Relaxed surfaces of Na2PdBr6 (P21/c)

Miller indices refer to the conventional cell with roughly a = 7.0 Å, b = 7.3 Å, c = 12.1 Å, beta = 125.0°. A slab's termination, or an adsorbate's site, needn't be the most stable one. Unless it was free, the lattice is the bulk crystal's, which may come from another functional.

A (10-2) slab (24 Br, 8 Na and 4 Pd atoms), relaxed in r2SCAN+rVV10:
36
Lattice="7.0705 0 0 0 12.0325 0 0 0 24.2685" pbc="T T F"
Br 0.079 1.644 7.429
Br 3.456 7.661 7.429
Br 4.869 4.441 7.999
Br 5.736 10.458 7.999
Na 2.85 2.305 8.35
Na 0.686 8.322 8.35
Br 1.426 5.038 8.508
Br 2.109 11.054 8.508
Pd 0.004 0.052 9.334
Pd 3.532 6.068 9.334
Br 4.964 1.09 10.151
Br 5.642 7.106 10.151
Na 6.418 3.866 10.556
Na 4.188 9.882 10.556
Br 1.317 1.637 10.744
Br 2.218 7.653 10.744
Br 3.58 4.485 11.257
Br 7.026 10.501 11.257
Br 0.045 5.452 13.012
Br 3.49 11.468 13.012
Br 5.753 2.283 13.524
Br 4.852 8.3 13.524
Na 0.652 0.054 13.712
Na 2.883 6.07 13.712
Br 2.107 2.83 14.118
Br 1.428 8.847 14.118
Pd 7.067 3.868 14.935
Pd 3.539 9.884 14.935
Br 4.961 4.899 15.761
Br 5.645 10.915 15.761
Na 4.221 1.615 15.918
Na 6.385 7.631 15.918
Br 1.334 5.495 16.269
Br 2.201 11.511 16.269
Br 6.991 2.276 16.839
Br 3.614 8.292 16.839

A (10-2) slab with CO added as an adsorbate (24 Br, 1 C, 8 Na, 1 O and 4 Pd atoms), relaxed in r2SCAN+rVV10 with the first 20 atoms held:
38
Lattice="7.0705 0 0 0 12.0325 0 0 0 24.2685" pbc="T T F"
Br 0.079 1.644 6.179
Br 3.456 7.661 6.179
Br 4.869 4.441 6.749
Br 5.736 10.458 6.749
Na 2.85 2.305 7.1
Na 0.686 8.322 7.1
Br 1.426 5.038 7.258
Br 2.109 11.054 7.258
Pd 0.004 0.052 8.084
Pd 3.532 6.068 8.084
Br 4.964 1.09 8.901
Br 5.642 7.106 8.901
Na 6.418 3.866 9.306
Na 4.188 9.882 9.306
Br 1.317 1.637 9.494
Br 2.218 7.653 9.494
Br 3.58 4.485 10.007
Br 7.026 10.501 10.007
Br 0.045 5.452 11.762
Br 3.49 11.468 11.762
Br 5.753 2.286 12.269
Br 4.861 8.308 12.303
Na 0.648 0.055 12.455
Na 2.886 6.083 12.457
Br 2.109 2.825 12.853
Br 1.43 8.852 12.877
Pd 0.005 3.864 13.68
Pd 3.535 9.899 13.695
Br 4.97 4.894 14.514
Br 5.627 10.964 14.513
Na 4.217 1.648 14.669
Na 6.403 7.615 14.701
Br 1.358 5.477 15.011
Br 2.188 11.532 15.014
Br 7.003 2.272 15.587
Br 3.608 8.319 15.612
C 0.205 8.843 16.836
O 0.469 9.442 17.749

A (011) slab (24 Br, 8 Na and 4 Pd atoms), relaxed in r2SCAN+rVV10 with the first 16 atoms held:
36
Lattice="6.7982 0 0 -0.1402 12.1092 0 0 0 24.5001" pbc="T T F"
Na 3.228 1.825 10.233
Br 1.307 11.414 10.159
Br 2.63 8.199 10.708
Br 6.099 2.238 10.838
Br 2.022 4.475 10.795
Br 5.547 5.722 10.824
Na 6.557 8.641 11.293
Br 4.58 11.045 11.35
Br 2.218 1.34 13.15
Na 0.241 3.744 13.207
Br 1.251 6.664 13.676
Br 4.776 7.91 13.705
Br 0.699 10.147 13.662
Br 4.168 4.186 13.792
Br 5.491 0.971 14.341
Na 3.57 10.561 14.267
Br 2.048 9.37 7.385
Na 0.019 11.612 7.694
Br 1.247 2.507 7.932
Br 0.679 6.001 7.894
Br 4.153 0.072 8.031
Br 4.756 3.76 7.985
Br 5.316 8.926 8.567
Na 3.49 6.284 8.715
Pd -0.009 4.123 9.356
Pd 3.319 10.179 9.366
Pd 3.479 2.206 15.134
Pd 0.009 8.262 15.144
Na 3.309 6.102 15.786
Br 1.483 3.459 15.933
Br 2.785 0.205 16.469
Br 2.042 8.625 16.515
Br 6.119 6.384 16.606
Br 5.551 9.878 16.568
Na 6.779 0.774 16.806
Br 4.75 3.015 17.115

A (100) slab (24 Br, 8 Na and 4 Pd atoms), relaxed in r2SCAN+rVV10:
36
Lattice="7.0705 0 0 0 11.873 0 0 0 24.4078" pbc="T T F"
Br 4.84 2.964 7.417
Br 5.766 8.901 7.417
Br 1.395 2.569 8.091
Br 2.14 8.505 8.091
Na 6.454 0.427 8.17
Na 4.152 6.364 8.17
Br 6.995 5.805 8.525
Br 3.611 11.741 8.525
Pd 3.493 2.199 9.366
Pd 0.042 8.136 9.366
Br 3.379 4.527 10.239
Br 0.156 10.463 10.239
Br 5.57 1.844 10.698
Br 5.035 7.78 10.698
Na 0.536 4.122 10.904
Na 2.999 10.059 10.904
Br 2.156 1.441 11.327
Br 1.379 7.377 11.327
Br 5.691 4.932 13.081
Br 4.915 10.869 13.081
Na 4.072 2.251 13.504
Na 6.534 8.187 13.504
Br 2.035 4.529 13.709
Br 1.5 10.466 13.709
Br 6.915 1.846 14.169
Br 3.691 7.783 14.169
Pd 7.028 4.174 15.042
Pd 3.577 10.11 15.042
Br 3.459 0.568 15.883
Br 0.076 6.505 15.883
Na 0.617 0.01 16.237
Na 2.918 5.946 16.237
Br 4.931 3.804 16.317
Br 5.675 9.741 16.317
Br 1.305 3.409 16.991
Br 2.23 9.345 16.991

A (010) slab (24 Br, 8 Na and 4 Pd atoms), relaxed in r2SCAN+rVV10:
36
Lattice="6.7982 0 0 -0.1402 9.8306 0 0 0 29.6314" pbc="T T F"
Br 1.216 9.37 7.522
Br 4.805 0.491 8.19
Na 3.213 7.816 9.067
Br 0.676 2.382 9.478
Pd 0.02 0.001 9.553
Br 6.021 7.402 9.599
Na 3.515 2.139 10.266
Br 2.093 5.398 10.865
Br 1.843 9.33 11.019
Br 5.305 4.308 11.636
Br 5.53 0.421 11.652
Na 0.079 7.271 12.394
Br 2.582 2.542 12.983
Pd 3.313 4.917 12.998
Br 4.032 7.295 13.096
Na 6.519 2.552 13.709
Br 1.288 5.48 14.354
Br 1.079 9.39 14.53
Br 4.549 4.475 15.102
Br 4.757 0.565 15.278
Na 3.05 7.468 15.922
Br 0.703 2.38 16.535
Pd 6.782 0.001 16.633
Br 5.911 7.458 16.649
Na 3.549 2.355 17.237
Br 2.061 5.336 17.979
Br 1.836 9.223 17.995
Br 5.312 4.414 18.612
Br 5.562 0.483 18.766
Na 0.046 7.054 19.365
Br 2.692 2.487 20.032
Pd 3.349 4.916 20.078
Br 4.005 7.297 20.153
Na 6.682 2.9 20.564
Br 1.336 5.406 21.442
Br 4.685 4.455 22.109

A (10-1) slab (24 Br, 8 Na and 4 Pd atoms), relaxed in r2SCAN+rVV10:
36
Lattice="7.0705 0 0 0 9.8316 0 0 0 29.0441" pbc="T T F"
Br 4.881 4.528 7.432
Br 1.404 4.73 8.178
Br 3.459 7.45 8.785
Na 6.439 2.937 9.36
Pd 3.522 5.047 9.436
Na 0.657 7.308 9.778
Br 3.574 2.637 10.053
Br 5.754 9.383 10.731
Br 5.596 5.462 10.761
Br 2.207 5.515 11.517
Br 2.085 9.479 11.486
Br 0.106 2.506 12.113
Na 4.143 7.501 12.625
Pd 0.013 0.117 12.771
Na 2.939 2.685 12.97
Br 6.981 7.574 13.514
Br 4.969 0.568 14.013
Br 4.912 4.496 14.264
Br 1.377 0.662 14.78
Br 1.434 4.59 15.031
Br 3.445 7.416 15.53
Na 6.474 2.474 16.074
Pd 3.548 5.041 16.273
Na 0.607 7.488 16.419
Br 3.642 2.652 16.931
Br 5.742 9.474 17.527
Br 5.62 5.511 17.558
Br 2.219 5.607 18.313
Br 2.061 9.528 18.283
Br 0.039 2.521 18.991
Na 4.192 7.682 19.267
Pd 7.057 0.111 19.608
Na 2.904 2.221 19.684
Br 6.994 7.539 20.259
Br 4.939 0.428 20.867
Br 1.345 0.63 21.612

A (11-3) slab (36 Br, 12 Na and 6 Pd atoms), relaxed in r2SCAN+rVV10:
54
Lattice="9.8085 0 0 0.2879 13.9531 0 0 0 25.9001" pbc="T T F"
Br 5.167 4.981 7.46
Br 5.585 11.942 7.601
Br 4.174 1.607 8.03
Br 5.316 8.416 8.234
Br 2.634 10.573 8.85
Na 6.337 0.053 9.39
Br 7.194 2.831 9.432
Pd 4.794 3.565 9.439
Na 2.611 13.541 9.394
Br 2.417 4.271 9.526
Pd 5.027 10.508 9.546
Na 3.177 7.09 9.86
Na 7.49 7.461 10.028
Br 7.435 10.473 10.167
Br 0.547 8.247 10.839
Br 0.518 1.347 10.913
Br 5.461 5.464 10.898
Br 4.691 12.528 10.993
Br 4.41 2.176 11.485
Br 4.467 9.122 11.537
Br 9.262 5.022 11.566
Br 0.776 11.871 11.672
Br 7.724 13.817 12.228
Na 7.064 3.007 12.495
Na 1.931 3.322 12.654
Br 2.512 6.211 12.917
Pd 0 0 12.95
Pd 0.144 6.977 12.95
Br 7.585 7.743 12.983
Na 8.166 10.631 13.247
Na 3.032 10.946 13.405
Br 2.372 0.136 13.673
Br 9.321 2.083 14.228
Br 0.834 8.931 14.334
Br 5.629 4.832 14.363
Br 5.686 11.777 14.415
Br 5.405 1.425 14.907
Br 4.635 8.489 15.002
Br 9.578 12.606 14.987
Br 9.549 5.707 15.061
Br 2.662 3.48 15.733
Na 2.607 6.492 15.872
Na 6.92 6.863 16.04
Pd 5.069 3.445 16.354
Br 7.679 9.682 16.374
Na 7.486 0.412 16.506
Pd 5.302 10.388 16.461
Br 2.903 11.122 16.469
Na 3.759 13.9 16.51
Br 7.462 3.38 17.05
Br 4.78 5.537 17.666
Br 5.922 12.346 17.87
Br 4.511 2.011 18.299
Br 4.93 8.973 18.44

A (012) slab (36 Br, 12 Na and 6 Pd atoms), relaxed in r2SCAN+rVV10 with the first 26 atoms held:
54
Lattice="6.7982 0 0 -0.1402 17.2223 0 0 0 29.2317" pbc="T T F"
Br 1.447 13.128 11.757
Na 3.711 7.887 11.878
Br 4.916 5.201 12.232
Br 1.391 4.016 12.62
Br 4.72 13.178 13.003
Na 0.382 1.107 13.151
Br 2.77 10.28 13.346
Pd 0.14 6 13.451
Br 4.309 1.719 13.555
Na 6.697 10.892 13.75
Br 2.218 16.044 13.899
Br 5.688 7.983 14.281
Br 2.162 6.798 14.669
Na 3.368 4.112 15.023
Br 5.491 16.093 15.145
Pd 3.609 0.291 15.469
Br 6.239 4.703 15.455
Br 0.839 13.101 15.482
Br 1.587 1.711 15.792
Na 3.711 13.693 15.914
Br 4.916 11.007 16.268
Br 1.391 9.821 16.656
Br 4.86 1.761 17.039
Na 0.382 6.913 17.187
Br 2.77 16.086 17.382
Pd 0.14 11.805 17.487
Br 0.899 1.383 7.338
Br 4.807 16.525 8.154
Na 3.549 1.757 8.351
Br 1.274 15.34 8.599
Pd 0.145 0.135 9.361
Na 0.168 12.494 9.367
Br 4.162 13.134 9.486
Br 2.201 10.267 9.819
Br 5.752 2.176 10.151
Br 2.125 0.936 10.675
Na 3.226 15.507 10.972
Br 5.471 10.265 11.08
Br 0.838 7.29 11.442
Pd 3.462 11.701 11.422
Br 6.072 16.12 11.39
Na -0.038 16.775 17.544
Br 4.327 7.451 17.571
Br 2.274 4.67 18.001
Br 5.687 13.808 18.299
Br 2.177 12.601 18.663
Na 3.492 9.98 18.775
Br 5.563 4.629 19.184
Pd 3.592 6.108 19.529
Br 6.258 10.524 19.496
Br 1.669 7.689 19.784
Br 4.848 7.592 21.106
Na 0.22 5.751 21.311
Br 2.853 4.725 21.471

A (111) slab (36 Br, 12 Na and 6 Pd atoms), relaxed in r2SCAN+rVV10 with the first 20 atoms held:
54
Lattice="9.8085 0 0 -0.4822 13.8104 0 0 0 25.9696" pbc="T T F"
Br 9.206 8.285 10.989
Br 5.407 9.054 11.492
Br 4.572 2.191 11.583
Br 9.072 11.84 11.628
Br 9.428 4.857 11.707
Br 2.422 6.926 12.231
Na 2.292 3.854 12.494
Na 6.91 3.772 12.831
Br 7.714 0.754 12.905
Pd 0.288 0.043 12.985
Pd 0.047 6.948 12.985
Na 2.992 10.124 13.138
Br 2.188 13.142 13.064
Na 7.61 10.042 13.475
Br 7.48 6.97 13.738
Br 0.83 2.056 14.341
Br 0.474 9.039 14.263
Br 5.33 11.705 14.387
Br 4.495 4.843 14.478
Br 0.696 5.612 14.98
Br 5.494 4.915 7.522
Br 4.154 11.936 7.623
Br 4.6 8.509 7.994
Br 4.704 1.461 8.157
Br 7.218 10.606 8.822
Br 2.586 4.017 9.342
Na 6.915 7.388 9.348
Pd 5.027 3.5 9.493
Na 2.91 6.852 9.466
Pd 4.82 10.485 9.5
Br 7.431 2.914 9.661
Na 7.413 13.774 9.917
Na 2.688 13.568 9.987
Br 2.426 10.35 10.167
Br 0.736 1.275 10.861
Br 5.395 5.533 10.933
Br 5.129 12.446 10.97
Br 4.773 1.45 15
Br 4.507 8.363 15.037
Br 9.166 12.622 15.109
Br 7.476 3.546 15.803
Na 7.214 0.328 15.983
Na 2.489 0.122 16.052
Br 2.471 10.982 16.309
Pd 5.082 3.411 16.469
Na 6.993 7.045 16.504
Pd 4.875 10.396 16.477
Na 2.987 6.508 16.621
Br 7.316 9.879 16.627
Br 2.684 3.29 17.148
Br 5.198 12.435 17.813
Br 5.302 5.387 17.976
Br 5.748 1.96 18.347
Br 4.408 8.981 18.448
